Relaxed surfaces of NiFe4Pt2 (I4/mmm)

Miller indices refer to the conventional cell with roughly a = 2.7 Å, c = 24.5 Å. A slab's termination, or an adsorbate's site, needn't be the most stable one. Unless it was free, the lattice is the bulk crystal's, which may come from another functional.

A (107) slab (20 Fe, 5 Ni and 10 Pt atoms, net moment 69.7 μB), relaxed in r2SCAN:
35
Lattice="2.6821 0 0 -1.3411 15.7311 0 0 0 23.0045" pbc="T T F"
Fe 0 12.028 6.946
Fe 0 3.157 7.038
Fe 1.341 0.898 7.223
Fe 0 7.741 7.274
Pt 1.341 14.363 7.268
Pt 1.341 5.488 7.363
Ni 1.341 9.852 7.415
Pt 1.341 12.035 9.141
Pt 1.341 3.157 9.226
Fe 0 0.853 9.342
Ni 1.341 7.606 9.336
Fe 0 9.743 9.422
Fe 0 14.362 9.44
Fe 0 5.461 9.547
Fe 0 12.899 11.38
Pt 1.341 1.633 11.486
Fe 0 3.982 11.537
Ni 1.341 6.128 11.502
Fe 0 8.274 11.468
Pt 1.341 10.622 11.519
Fe 1.341 15.088 11.625
Fe 0 6.795 13.458
Fe 0 2.513 13.582
Fe 1.341 13.625 13.564
Ni 1.341 4.65 13.668
Fe 0 11.403 13.662
Pt 1.341 9.099 13.778
Pt 1.341 0.221 13.863
Ni 1.341 2.403 15.59
Pt 1.341 6.767 15.642
Fe 0 4.515 15.731
Pt 0 13.624 15.737
Fe 1.341 11.358 15.782
Fe 0 9.099 15.966
Fe 0 0.228 16.058

A (105) slab (20 Fe, 5 Ni and 10 Pt atoms, net moment 69.6 μB), relaxed in r2SCAN:
35
Lattice="2.6821 0 0 -1.3411 14.2935 0 0 0 25.7027" pbc="T T F"
Fe 1.341 1.562 7.138
Pt 1.341 13.641 7.381
Fe 0 11.388 7.854
Ni 1.341 9.417 8.435
Fe 0 7.414 8.593
Fe 0 2.891 8.79
Pt 1.341 5.219 8.786
Fe 1.341 0.492 9.31
Pt 1.341 12.459 9.85
Fe 0 10.139 10.355
Ni 1.341 7.996 10.598
Fe 0 5.876 10.94
Pt 1.341 3.526 10.967
Fe 0 1.319 11.27
Fe 0 13.542 11.846
Pt 1.341 11.315 12.343
Fe 0 8.922 12.577
Ni 1.341 6.744 12.851
Fe 0 4.566 13.126
Pt 1.341 2.173 13.36
Fe 1.341 14.24 13.857
Fe 0 12.169 14.433
Pt 1.341 9.962 14.735
Fe 0 7.613 14.762
Ni 1.341 5.492 15.105
Fe 0 3.349 15.348
Pt 1.341 1.029 15.853
Fe 1.341 12.996 16.393
Pt 1.341 8.269 16.917
Fe 0 10.597 16.913
Fe 0 6.074 17.11
Ni 1.341 4.071 17.268
Fe 0 2.1 17.849
Pt 0 14.141 18.322
Fe 1.341 11.926 18.565

A (101) slab (16 Fe, 4 Ni and 8 Pt atoms, net moment 55.8 μB), relaxed in r2SCAN:
28
Lattice="2.6821 0 0 -1.3411 12.6942 0 0 0 24.5386" pbc="T T F"
Fe 1.341 1.316 7.48
Fe 1.341 5.285 7.636
Pt 1.341 9.245 7.915
Pt 0 3.257 8.495
Ni 1.341 12.26 8.513
Fe 0 7.116 8.679
Fe 0 10.586 9.664
Fe 1.341 1.226 9.866
Fe 1.341 5.1 10.004
Pt 1.341 8.404 10.538
Ni 1.341 12.129 11.051
Pt 0 3.137 11.268
Fe 0 6.508 11.682
Fe 0 10.209 12.104
Fe 1.341 1.068 12.435
Fe 1.341 4.769 12.857
Pt 1.341 8.141 13.27
Ni 1.341 11.842 13.488
Pt 0 2.873 14.001
Fe 0 6.177 14.534
Fe 0 10.052 14.672
Fe 1.341 0.691 14.875
Fe 1.341 4.161 15.86
Pt 1.341 8.021 16.044
Ni 1.341 11.711 16.025
Pt 0 2.032 16.624
Fe 0 5.992 16.902
Fe 0 9.961 17.058
